Relaxed structures from a DFT study of B2 adsorbed on Si-terminated tetragonal MoSi2(112)

They can include metastable forms and reference structures, such as a clean host or a free molecule. Learned potentials proposed many of the starting structures, and made any amorphous part.

A slab (B2Mo24Si60), relaxed in rev-vdW-DF2 with the first 48 atoms held:
86
Lattice="12.8556 0 0 -3.222 9.6417 0 0 0 22.5" pbc="T T F"
Si 3.178 3.18 6
Si 9.606 3.18 6
Si -0.039 6.394 6
Si 6.389 6.394 6
Si 3.172 9.608 6
Si 9.6 9.608 6
Si 5.609 2.397 6.673
Si 12.036 2.397 6.673
Si 2.392 5.611 6.673
Si 8.82 5.611 6.673
Si -0.825 8.825 6.673
Si 5.603 8.825 6.673
Mo 1.581 1.583 7.321
Mo 8.009 1.583 7.321
Mo 4.793 4.797 7.321
Mo 11.22 4.797 7.321
Mo 1.576 8.011 7.321
Mo 8.004 8.011 7.321
Si 3.982 0.769 7.968
Si 10.41 0.769 7.968
Si 0.765 3.983 7.968
Si 7.193 3.983 7.968
Si 3.977 7.197 7.968
Si 10.404 7.197 7.968
Si 3.196 3.199 8.641
Si 9.624 3.199 8.641
Si -0.02 6.413 8.641
Si 6.407 6.413 8.641
Si 3.191 9.627 8.641
Si 9.619 9.627 8.641
Mo 5.597 2.385 9.289
Mo 12.024 2.385 9.289
Mo 2.38 5.599 9.289
Mo 8.808 5.599 9.289
Mo -0.836 8.813 9.289
Mo 5.591 8.813 9.289
Si 1.57 1.571 9.937
Si 7.997 1.571 9.937
Si 4.781 4.785 9.937
Si 11.209 4.785 9.937
Si 1.564 7.999 9.937
Si 7.992 7.999 9.937
Si 4 0.787 10.609
Si 10.428 0.787 10.609
Si 0.784 4.001 10.609
Si 7.212 4.001 10.609
Si 3.995 7.215 10.609
Si 10.423 7.215 10.609
Mo 3.192 3.204 11.29
Mo 9.617 3.18 11.297
Mo -0.031 6.404 11.266
Mo 6.396 6.411 11.288
Mo 3.193 9.626 11.256
Mo 9.619 9.608 11.264
Si 5.593 2.396 11.863
Si 12.034 2.406 11.852
Si 2.397 5.62 11.861
Si 8.815 5.598 11.873
Si -0.837 8.82 11.856
Si 5.609 8.808 11.877
Si 8.01 1.569 12.548
Si 1.577 1.562 12.722
Si 4.791 4.814 12.725
Si 11.247 4.791 12.713
Si 1.553 7.996 12.689
Si 8.009 7.988 12.738
Mo 3.991 0.798 13.159
Mo 10.477 0.802 13.161
Mo 0.808 4.041 13.169
Mo 7.225 3.985 13.178
Mo -2.412 7.219 13.187
Mo 4.014 7.274 13.191
Si 3.091 9.622 13.846
Si 9.67 3.123 13.936
Si 3.156 3.202 13.878
Si 6.441 6.349 13.884
Si -0.018 6.386 13.871
Si 9.637 9.561 13.871
Si -0.5 2.282 14.337
Si 5.54 2.489 14.389
Si 9.013 5.508 14.376
Si 2.451 5.711 14.363
Si 5.831 8.697 14.431
Si -0.644 8.767 14.351
B 8.863 1.174 14.634
B 7.39 1.8 14.631

A slab (B2Mo24Si60), relaxed in rev-vdW-DF2 with the first 48 atoms held:
86
Lattice="12.8556 0 0 -3.222 9.6417 0 0 0 22.5" pbc="T T F"
Si 3.178 3.18 6
Si 9.606 3.18 6
Si -0.039 6.394 6
Si 6.389 6.394 6
Si 3.172 9.608 6
Si 9.6 9.608 6
Si 5.609 2.397 6.673
Si 12.036 2.397 6.673
Si 2.392 5.611 6.673
Si 8.82 5.611 6.673
Si -0.825 8.825 6.673
Si 5.603 8.825 6.673
Mo 1.581 1.583 7.321
Mo 8.009 1.583 7.321
Mo 4.793 4.797 7.321
Mo 11.22 4.797 7.321
Mo 1.576 8.011 7.321
Mo 8.004 8.011 7.321
Si 3.982 0.769 7.968
Si 10.41 0.769 7.968
Si 0.765 3.983 7.968
Si 7.193 3.983 7.968
Si 3.977 7.197 7.968
Si 10.404 7.197 7.968
Si 3.196 3.199 8.641
Si 9.624 3.199 8.641
Si -0.02 6.413 8.641
Si 6.407 6.413 8.641
Si 3.191 9.627 8.641
Si 9.619 9.627 8.641
Mo 5.597 2.385 9.289
Mo 12.024 2.385 9.289
Mo 2.38 5.599 9.289
Mo 8.808 5.599 9.289
Mo -0.836 8.813 9.289
Mo 5.591 8.813 9.289
Si 1.57 1.571 9.937
Si 7.997 1.571 9.937
Si 4.781 4.785 9.937
Si 11.209 4.785 9.937
Si 1.564 7.999 9.937
Si 7.992 7.999 9.937
Si 4 0.787 10.609
Si 10.428 0.787 10.609
Si 0.784 4.001 10.609
Si 7.212 4.001 10.609
Si 3.995 7.215 10.609
Si 10.423 7.215 10.609
Mo 3.187 3.191 11.268
Mo 9.606 3.195 11.266
Mo -0.013 6.4 11.261
Mo 6.398 6.409 11.266
Mo 3.181 9.62 11.26
Mo 9.62 9.622 11.323
Si 5.609 2.4 11.846
Si 2.39 5.609 11.848
Si 12.044 2.4 11.858
Si 8.826 5.617 11.889
Si -0.836 8.827 11.948
Si 5.604 8.822 11.853
Si 1.595 8.023 12.635
Si 1.594 1.593 12.725
Si 7.983 1.591 12.72
Si 4.786 4.797 12.717
Si 11.192 4.822 12.709
Si 7.981 8.025 12.692
Mo -2.406 7.216 13.135
Mo 4.03 0.811 13.172
Mo 10.423 0.817 13.165
Mo 0.799 4.03 13.171
Mo 7.225 4.027 13.191
Mo 3.999 7.243 13.177
Si 6.337 6.453 13.849
Si 3.171 3.177 13.863
Si 9.565 3.228 13.854
Si -0.028 6.4 13.855
Si 3.123 9.627 13.862
Si 12.71 0.069 13.959
Si 5.593 2.517 14.32
Si 11.871 2.686 14.334
Si 2.5 5.594 14.329
Si 5.482 9.08 14.34
Si 8.626 5.782 14.473
Si -0.534 8.712 14.527
B -2.369 8.509 15.187
B 9.583 7.218 15.305

A slab (B2Mo24Si60), relaxed in rev-vdW-DF2 with the first 48 atoms held:
86
Lattice="12.8556 0 0 -3.222 9.6417 0 0 0 22.5" pbc="T T F"
Si 3.178 3.18 6
Si 9.606 3.18 6
Si -0.039 6.394 6
Si 6.389 6.394 6
Si 3.172 9.608 6
Si 9.6 9.608 6
Si 5.609 2.397 6.673
Si 12.036 2.397 6.673
Si 2.392 5.611 6.673
Si 8.82 5.611 6.673
Si -0.825 8.825 6.673
Si 5.603 8.825 6.673
Mo 1.581 1.583 7.321
Mo 8.009 1.583 7.321
Mo 4.793 4.797 7.321
Mo 11.22 4.797 7.321
Mo 1.576 8.011 7.321
Mo 8.004 8.011 7.321
Si 3.982 0.769 7.968
Si 10.41 0.769 7.968
Si 0.765 3.983 7.968
Si 7.193 3.983 7.968
Si 3.977 7.197 7.968
Si 10.404 7.197 7.968
Si 3.196 3.199 8.641
Si 9.624 3.199 8.641
Si -0.02 6.413 8.641
Si 6.407 6.413 8.641
Si 3.191 9.627 8.641
Si 9.619 9.627 8.641
Mo 5.597 2.385 9.289
Mo 12.024 2.385 9.289
Mo 2.38 5.599 9.289
Mo 8.808 5.599 9.289
Mo -0.836 8.813 9.289
Mo 5.591 8.813 9.289
Si 1.57 1.571 9.937
Si 7.997 1.571 9.937
Si 4.781 4.785 9.937
Si 11.209 4.785 9.937
Si 1.564 7.999 9.937
Si 7.992 7.999 9.937
Si 4 0.787 10.609
Si 10.428 0.787 10.609
Si 0.784 4.001 10.609
Si 7.212 4.001 10.609
Si 3.995 7.215 10.609
Si 10.423 7.215 10.609
Mo 3.183 3.192 11.304
Mo 9.624 3.186 11.289
Mo -0.022 6.422 11.289
Mo 6.395 6.403 11.264
Mo 3.183 9.616 11.266
Mo 9.619 9.623 11.256
Si 5.594 2.393 11.873
Si 12.024 2.391 11.878
Si 2.384 5.626 11.862
Si 8.819 5.595 11.854
Si -0.824 8.806 11.869
Si 5.604 8.838 11.858
Si 1.57 1.574 12.545
Si 8.01 1.567 12.734
Si 4.814 4.81 12.686
Si 11.212 4.776 12.748
Si 1.586 8.018 12.734
Si 7.986 7.977 12.684
Mo 3.988 0.811 13.185
Mo 10.485 0.794 13.188
Mo 0.807 4.017 13.155
Mo 7.217 4.02 13.192
Mo 10.431 7.194 13.154
Mo 4.026 7.263 13.164
Si 9.615 9.512 13.84
Si 9.579 3.2 13.88
Si -0.013 6.355 13.889
Si 6.383 6.399 13.865
Si 3.2 9.604 13.864
Si 3.15 3.183 13.964
Si 5.772 2.318 14.375
Si 11.915 2.592 14.442
Si 2.64 5.581 14.353
Si 8.785 5.77 14.351
Si -0.716 8.724 14.398
Si 5.751 8.822 14.364
B 1.817 0.937 14.629
B 1.176 2.409 14.63

A slab (B2Mo24Si60), relaxed in rev-vdW-DF2 with the first 48 atoms held:
86
Lattice="12.8556 0 0 -3.222 9.6417 0 0 0 22.5" pbc="T T F"
Si 3.178 3.18 6
Si 9.606 3.18 6
Si -0.039 6.394 6
Si 6.389 6.394 6
Si 3.172 9.608 6
Si 9.6 9.608 6
Si 5.609 2.397 6.673
Si 12.036 2.397 6.673
Si 2.392 5.611 6.673
Si 8.82 5.611 6.673
Si -0.825 8.825 6.673
Si 5.603 8.825 6.673
Mo 1.581 1.583 7.321
Mo 8.009 1.583 7.321
Mo 4.793 4.797 7.321
Mo 11.22 4.797 7.321
Mo 1.576 8.011 7.321
Mo 8.004 8.011 7.321
Si 3.982 0.769 7.968
Si 10.41 0.769 7.968
Si 0.765 3.983 7.968
Si 7.193 3.983 7.968
Si 3.977 7.197 7.968
Si 10.404 7.197 7.968
Si 3.196 3.199 8.641
Si 9.624 3.199 8.641
Si -0.02 6.413 8.641
Si 6.407 6.413 8.641
Si 3.191 9.627 8.641
Si 9.619 9.627 8.641
Mo 5.597 2.385 9.289
Mo 12.024 2.385 9.289
Mo 2.38 5.599 9.289
Mo 8.808 5.599 9.289
Mo -0.836 8.813 9.289
Mo 5.591 8.813 9.289
Si 1.57 1.571 9.937
Si 7.997 1.571 9.937
Si 4.781 4.785 9.937
Si 11.209 4.785 9.937
Si 1.564 7.999 9.937
Si 7.992 7.999 9.937
Si 4 0.787 10.609
Si 10.428 0.787 10.609
Si 0.784 4.001 10.609
Si 7.212 4.001 10.609
Si 3.995 7.215 10.609
Si 10.423 7.215 10.609
Mo 3.182 3.2 11.269
Mo 9.629 3.18 11.279
Mo -0.042 6.402 11.266
Mo 6.404 6.414 11.332
Mo 3.174 9.629 11.262
Mo 9.601 9.606 11.28
Si 8.948 5.514 11.771
Si 5.596 2.394 11.858
Si 12.038 2.394 11.867
Si 2.385 5.617 11.865
Si -0.836 8.825 11.87
Si 5.583 8.822 11.88
Si -1.596 4.792 12.632
Si 7.982 8.179 12.619
Si 1.574 1.584 12.739
Si 7.979 1.6 12.701
Si 4.756 4.798 12.681
Si 1.538 8.019 12.713
Mo 4.007 0.817 13.171
Mo 10.44 0.838 13.187
Mo 0.786 4.037 13.185
Mo 7.237 4.027 13.18
Mo 10.407 7.195 13.178
Mo 3.969 7.263 13.184
B 8.034 6.28 13.38
Si 6.332 0.021 13.86
Si 3.157 3.24 13.872
Si 9.59 3.176 13.89
Si -0.085 6.417 13.861
Si 9.619 9.599 13.906
Si 5.981 6.365 14.213
Si 5.521 2.57 14.339
Si -0.668 2.349 14.373
Si 2.295 5.81 14.383
Si -0.773 8.857 14.366
Si 5.413 9.166 14.384
Si 9.438 5.458 14.849
B 7.505 5.553 14.931
